Relaxed structures: Pm-3m NdCd(110) on P63mc AlN(11-20)

4 cells of NdCd(110) on 3 of AlN(11-20), with [1-10] along [1-100]; the film is strained by −0.6% and −2.5% in the plane and +2.1% along its normal. The learned potential PET-MAD placed the film on the substrate, for up to three pairs of terminations. DFT then relaxed up to 6 Å on each side of the interface, with the rest of the substrate held and the rest of the film rigid, and the same atoms of each slab alone.

The interface (72 Al, 20 Cd, 72 N and 20 Nd atoms), relaxed in r2SCAN+rVV10:
184
Lattice="0 5.3721 0 -14.9154 0 0 0 0 44.8" pbc="T T F"
N -11.808 0.896 6.975
N -6.837 0.896 6.975
N -1.865 0.896 6.975
N -14.293 4.478 6.976
N -9.321 4.478 6.976
N -4.349 4.478 6.976
Al -10.046 0.734 7.146
Al -5.074 0.734 7.146
Al -0.102 0.734 7.146
Al -12.53 4.64 7.143
Al -7.559 4.64 7.143
Al -2.587 4.64 7.143
N -14.324 1.79 8.495
Al -12.428 1.804 8.458
N -9.353 1.79 8.495
Al -7.456 1.804 8.458
N -4.381 1.79 8.495
Al -2.484 1.804 8.458
N -11.838 3.582 8.494
Al -9.943 3.568 8.457
N -6.867 3.582 8.494
Al -4.971 3.568 8.457
N -1.895 3.582 8.494
Al 0.001 3.568 8.457
N -11.853 0.905 10.051
Al -9.953 0.891 10.07
N -6.881 0.905 10.051
Al -4.981 0.891 10.07
N -1.909 0.905 10.051
Al -0.009 0.891 10.07
N -14.338 4.468 10.05
Al -12.438 4.482 10.069
N -9.366 4.468 10.05
Al -7.466 4.482 10.069
N -4.395 4.468 10.05
Al -2.494 4.482 10.069
N -14.333 1.79 11.603
Al -12.438 1.794 11.605
N -9.361 1.79 11.603
Al -7.466 1.794 11.605
N -4.39 1.79 11.603
Al -2.494 1.794 11.605
N -11.848 3.582 11.603
Al -9.952 3.579 11.605
N -6.876 3.582 11.603
Al -4.98 3.579 11.605
N -1.904 3.582 11.603
Al -0.009 3.579 11.605
N -11.849 0.895 13.152
Al -9.952 0.895 13.152
N -6.878 0.895 13.152
Al -4.98 0.895 13.152
N -1.906 0.895 13.152
Al -0.008 0.895 13.152
N -14.335 4.477 13.152
Al -12.438 4.477 13.152
N -9.364 4.477 13.152
Al -7.466 4.477 13.152
N -4.392 4.477 13.152
Al -2.494 4.477 13.152
N -14.335 1.791 14.703
Al -12.438 1.791 14.703
N -9.364 1.791 14.703
Al -7.466 1.791 14.703
N -4.392 1.791 14.703
Al -2.494 1.791 14.703
N -11.849 3.581 14.703
Al -9.952 3.581 14.703
N -6.878 3.581 14.703
Al -4.98 3.581 14.703
N -1.906 3.581 14.703
Al -0.008 3.581 14.703
N -11.849 0.895 16.253
Al -9.952 0.895 16.253
N -6.878 0.895 16.253
Al -4.98 0.895 16.253
N -1.906 0.895 16.253
Al -0.008 0.895 16.253
N -14.335 4.477 16.253
Al -12.438 4.477 16.253
N -9.364 4.477 16.253
Al -7.466 4.477 16.253
N -4.392 4.477 16.253
Al -2.494 4.477 16.253
N -14.335 1.791 17.804
Al -12.438 1.791 17.804
N -9.364 1.791 17.804
Al -7.466 1.791 17.804
N -4.392 1.791 17.804
Al -2.494 1.791 17.804
N -11.849 3.581 17.804
Al -9.952 3.581 17.804
N -6.878 3.581 17.804
Al -4.98 3.581 17.804
N -1.906 3.581 17.804
Al -0.008 3.581 17.804
N -11.85 0.901 19.355
Al -9.953 0.891 19.352
N -6.88 0.895 19.364
Al -4.981 0.891 19.359
N -1.913 0.902 19.363
Al -0.015 0.896 19.353
N -14.338 4.477 19.364
Al -12.439 4.481 19.359
N -9.37 4.47 19.363
Al -7.473 4.476 19.353
N -4.392 4.471 19.355
Al -2.495 4.481 19.352
N -14.341 1.782 20.903
Al -12.446 1.806 20.895
N -9.362 1.775 20.907
Al -7.466 1.798 20.912
N -4.405 1.773 20.923
Al -2.506 1.808 20.912
N -11.863 3.599 20.923
Al -9.964 3.564 20.912
N -6.883 3.59 20.903
Al -4.988 3.566 20.895
N -1.904 3.597 20.907
Al -0.008 3.574 20.913
N -11.845 0.921 22.444
Al -9.958 0.855 22.445
N -4.388 4.451 22.443
Al -2.501 4.517 22.445
N -6.886 0.91 22.501
Al -4.982 0.86 22.501
N -1.902 0.931 22.471
Al -0.017 0.88 22.459
N -9.36 4.441 22.471
N -14.344 4.462 22.501
Al -12.44 4.513 22.501
Al -7.474 4.492 22.459
Al -12.448 1.92 23.928
Al -4.99 3.453 23.928
N -9.395 1.7 24.008
N -4.341 1.706 24.022
N -14.307 1.775 23.956
Al -7.548 1.901 23.975
Al -2.491 1.886 24.013
Al -9.948 3.486 24.013
Al -0.09 3.471 23.975
N -6.849 3.597 23.956
N -11.798 3.666 24.023
N -1.938 3.672 24.008
Nd -10.4 0.517 25.942
Nd -2.942 4.854 25.942
Nd -14.215 0.514 26.005
Nd -6.758 4.858 26.005
Cd -4.866 2.222 26.517
Cd -12.322 3.149 26.518
Cd -1.654 2.205 26.784
Cd -9.111 3.165 26.785
Cd -12.492 0.037 28.906
Cd -5.034 5.337 28.904
Cd -1.382 0.031 28.974
Cd -8.84 5.344 28.972
Nd -6.943 2.617 29.063
Nd -14.401 2.757 29.062
Nd -10.76 2.694 29.283
Nd -3.303 2.681 29.283
Nd -14.407 0.002 31.854
Nd -10.678 0.002 31.854
Nd -6.949 0.002 31.854
Nd -3.22 0.002 31.854
Cd -12.542 2.688 31.854
Cd -8.814 2.688 31.854
Cd -5.085 2.688 31.854
Cd -1.356 2.688 31.854
Nd -14.412 2.686 34.584
Nd -10.683 2.686 34.584
Nd -6.954 2.686 34.584
Nd -3.225 2.686 34.584
Cd -12.541 0.002 34.952
Cd -8.812 0.002 34.952
Cd -5.083 0.002 34.952
Cd -1.354 0.002 34.952
Cd -12.541 2.694 37.319
Cd -8.812 2.694 37.319
Cd -5.083 2.694 37.319
Cd -1.355 2.694 37.319
Nd -14.408 0.005 37.677
Nd -10.68 0.005 37.677
Nd -6.951 0.005 37.677
Nd -3.222 0.005 37.677

The strained slab of Pm-3m NdCd(110) alone (20 Cd and 20 Nd atoms), relaxed in r2SCAN+rVV10:
40
Lattice="0 5.3721 0 -14.9154 0 0 0 0 25.6" pbc="T T F"
Cd -12.698 2.684 7.402
Cd -8.969 2.684 7.402
Cd -5.24 2.684 7.402
Cd -1.511 2.684 7.402
Nd -14.562 5.371 7.375
Nd -10.834 5.371 7.375
Nd -7.105 5.371 7.375
Nd -3.376 5.371 7.375
Cd -12.698 5.37 10.047
Cd -8.969 5.37 10.047
Cd -5.24 5.37 10.047
Cd -1.511 5.37 10.047
Nd -14.562 2.684 10.085
Nd -10.833 2.684 10.085
Nd -7.105 2.684 10.085
Nd -3.376 2.684 10.085
Cd -12.698 2.683 12.795
Cd -8.969 2.683 12.795
Cd -5.24 2.683 12.795
Cd -1.511 2.683 12.795
Nd -14.562 5.369 12.795
Nd -10.833 5.369 12.795
Nd -7.105 5.369 12.795
Nd -3.376 5.369 12.795
Nd -14.567 2.682 15.524
Nd -10.838 2.682 15.524
Nd -7.109 2.682 15.524
Nd -3.381 2.682 15.524
Cd -12.696 5.369 15.892
Cd -8.967 5.369 15.892
Cd -5.238 5.369 15.892
Cd -1.509 5.369 15.892
Cd -12.697 2.689 18.259
Cd -8.968 2.689 18.259
Cd -5.239 2.689 18.259
Cd -1.51 2.689 18.259
Nd -14.564 0.001 18.617
Nd -10.835 0.001 18.617
Nd -7.106 0.001 18.617
Nd -3.377 0.001 18.617
